Relaxed structures: MnZn3Te4

In MnZn3Te4, one Zn atom in 12 (site 2 of 2) was replaced by Cu or Ga. All runs used one cell of 32 atoms, in which the atoms and the lattice relaxed.

Cu substituting for Zn (site 2 of 2) in MnZn3Te4 (P-42m), 1 in 12, spin-polarized, relaxed in PBEsol:
{"group": "I-4m2", "cell": {"a": 8.554, "c": 24.466}, "sites": [["Cu", "2c", 0, 0.5, 0.25], ["Mn", "2a", 0, 0, 0], ["Mn", "2b", 0, 0, 0.5], ["Mn", "4e", 0, 0, 0.2519], ["Te", "8i", 0, 0.25, 0.8125], ["Te", "8i", 0, 0.2512, 0.0632], ["Te", "8i", 0, 0.2514, 0.5631], ["Te", "8i", 0, 0.2576, 0.311], ["Zn", "2d", 0, 0.5, 0.75], ["Zn", "4f", 0, 0.5, 0.0001], ["Zn", "16j", 0.2471, 0.2496, 0.374]]}

Cu substituting for Zn (site 2 of 2) in MnZn3Te4 (P-42m), 1 in 12, spin-polarized, relaxed in r2SCAN:
{"group": "I-4m2", "cell": {"a": 8.662, "c": 24.772}, "sites": [["Cu", "2c", 0, 0.5, 0.25], ["Mn", "2a", 0, 0, 0], ["Mn", "2b", 0, 0, 0.5], ["Mn", "4e", 0, 0, 0.2516], ["Te", "8i", 0, 0.2527, 0.8132], ["Te", "8i", 0, 0.2537, 0.0637], ["Te", "8i", 0, 0.2538, 0.5636], ["Te", "8i", 0, 0.2593, 0.3121], ["Zn", "2d", 0, 0.5, 0.75], ["Zn", "4f", 0, 0.5, 0.0001], ["Zn", "16j", 0.2474, 0.2497, 0.3742]]}

Ga substituting for Zn (site 2 of 2) in MnZn3Te4 (P-42m), 1 in 12, spin-polarized, relaxed in PBEsol:
{"group": "I-4m2", "cell": {"a": 8.648, "c": 24.307}, "sites": [["Ga", "2c", 0, 0.5, 0.25], ["Mn", "2a", 0, 0, 0], ["Mn", "2b", 0, 0, 0.5], ["Mn", "4e", 0, 0, 0.2493], ["Te", "8i", 0, 0.2433, 0.314], ["Te", "8i", 0, 0.2512, 0.063], ["Te", "8i", 0, 0.2517, 0.5625], ["Te", "8i", 0, 0.2519, 0.8126], ["Zn", "2d", 0, 0.5, 0.75], ["Zn", "4f", 0, 0.5, 0.0004], ["Zn", "16j", 0.247, 0.2503, 0.8755]]}

Ga substituting for Zn (site 2 of 2) in MnZn3Te4 (P-42m), 1 in 12, spin-polarized, relaxed in r2SCAN:
{"group": "I-4m2", "cell": {"a": 8.754, "c": 24.709}, "sites": [["Ga", "2c", 0, 0.5, 0.25], ["Mn", "2a", 0, 0, 0], ["Mn", "2b", 0, 0, 0.5], ["Mn", "4e", 0, 0, 0.2502], ["Te", "8i", 0, 0.2441, 0.3158], ["Te", "8i", 0, 0.2528, 0.0641], ["Te", "8i", 0, 0.2541, 0.8132], ["Te", "8i", 0, 0.2559, 0.5623], ["Zn", "2d", 0, 0.5, 0.75], ["Zn", "4f", 0, 0.5, 0.0016], ["Zn", "16j", 0.2466, 0.2519, 0.8757]]}
